Relaxed structures: Si0.90625Ge0.09375/Si0.40625Ge0.59375 on Si0.75Ge0.25(001)

Each layer is strained to the substrate's lattice, and an alloy is one quasirandom cell.

A superlattice of the two layers (Ge32Si64), relaxed in r2SCAN:
96
Lattice="7.7584 0 0 0 7.7584 0 0 0 33.0748" pbc="T T T"
Si 7.75 0.006 0.703
Si -0.001 3.874 0.698
Si 3.879 3.899 0.683
Si 3.887 7.739 0.7
Si 1.94 0.003 2.028
Si 1.943 3.876 2.034
Si 5.815 3.883 2.039
Si 5.818 7.755 2.054
Si 1.946 1.935 3.382
Si 5.812 1.943 3.391
Si 1.937 5.824 3.372
Si 5.82 5.816 3.401
Si 0.004 1.936 4.726
Si 3.874 1.936 4.744
Si 0.012 5.821 4.734
Si 3.866 5.822 4.732
Si 0.006 0.002 6.084
Si 0.03 3.876 6.064
Si 3.848 3.883 6.074
Si 3.873 7.753 6.095
Si 1.935 0.004 7.449
Si 1.934 3.875 7.448
Ge 5.824 3.901 7.424
Si 5.823 7.738 7.427
Si 1.938 1.94 8.81
Ge 5.819 1.914 8.831
Si 1.914 5.818 8.786
Si 5.844 5.843 8.806
Si 0.029 1.937 10.191
Si 3.849 1.939 10.189
Si 0.005 5.823 10.167
Ge 3.875 5.821 10.166
Si 3.868 0.021 11.543
Si 0.003 3.884 11.525
Si 3.876 3.86 11.548
Si 0.011 7.755 11.529
Si 5.818 0.005 12.865
Si 1.934 3.882 12.888
Si 5.824 3.875 12.883
Si 1.94 7.755 12.89
Si 1.936 1.938 14.23
Si 5.823 1.93 14.23
Si 1.944 5.821 14.238
Si 5.814 5.829 14.218
Si 0.001 1.911 15.574
Si 3.878 1.935 15.576
Si 3.885 5.822 15.587
Si 7.752 5.847 15.563
Si 3.864 0.004 16.935
Si 3.886 3.874 16.918
Ge 7.751 3.883 16.925
Si 0.016 7.754 16.943
Ge 5.816 0.018 18.33
Ge 1.969 3.882 18.325
Si 1.943 7.755 18.291
Ge 5.788 3.859 18.354
Ge 1.94 1.901 19.721
Si 5.817 1.933 19.746
Ge 1.97 5.858 19.735
Ge 5.79 5.823 19.783
Ge 3.902 1.926 21.146
Ge 7.734 1.929 21.154
Ge 0.016 5.828 21.177
Si 3.863 5.832 21.173
Ge 7.756 0.003 22.636
Ge 0.029 3.873 22.603
Ge 3.851 3.9 22.562
Ge 3.881 7.736 22.594
Si 1.957 0.025 23.998
Si 1.954 3.853 24.002
Ge 5.806 3.909 24.009
Si 5.801 7.731 24.004
Si 1.976 1.935 25.364
Ge 5.784 1.905 25.393
Ge 1.971 5.822 25.367
Si 5.788 5.853 25.397
Ge 0.038 1.905 26.765
Si 3.846 1.931 26.786
Si 3.898 5.828 26.79
Ge 7.737 5.855 26.77
Si 3.852 0.003 28.147
Si 3.882 3.877 28.116
Si 0.028 0 28.196
Ge 7.755 3.881 28.168
Ge 5.806 0.029 29.544
Ge 1.982 3.892 29.547
Si 1.954 7.748 29.536
Ge 5.776 3.85 29.567
Ge 1.95 1.911 30.943
Si 5.806 1.934 30.97
Ge 5.782 5.824 30.984
Ge 1.978 5.85 30.979
Ge 3.902 1.93 32.389
Ge 7.735 1.937 32.367
Ge 0 5.821 32.394
Si 3.88 5.829 32.413
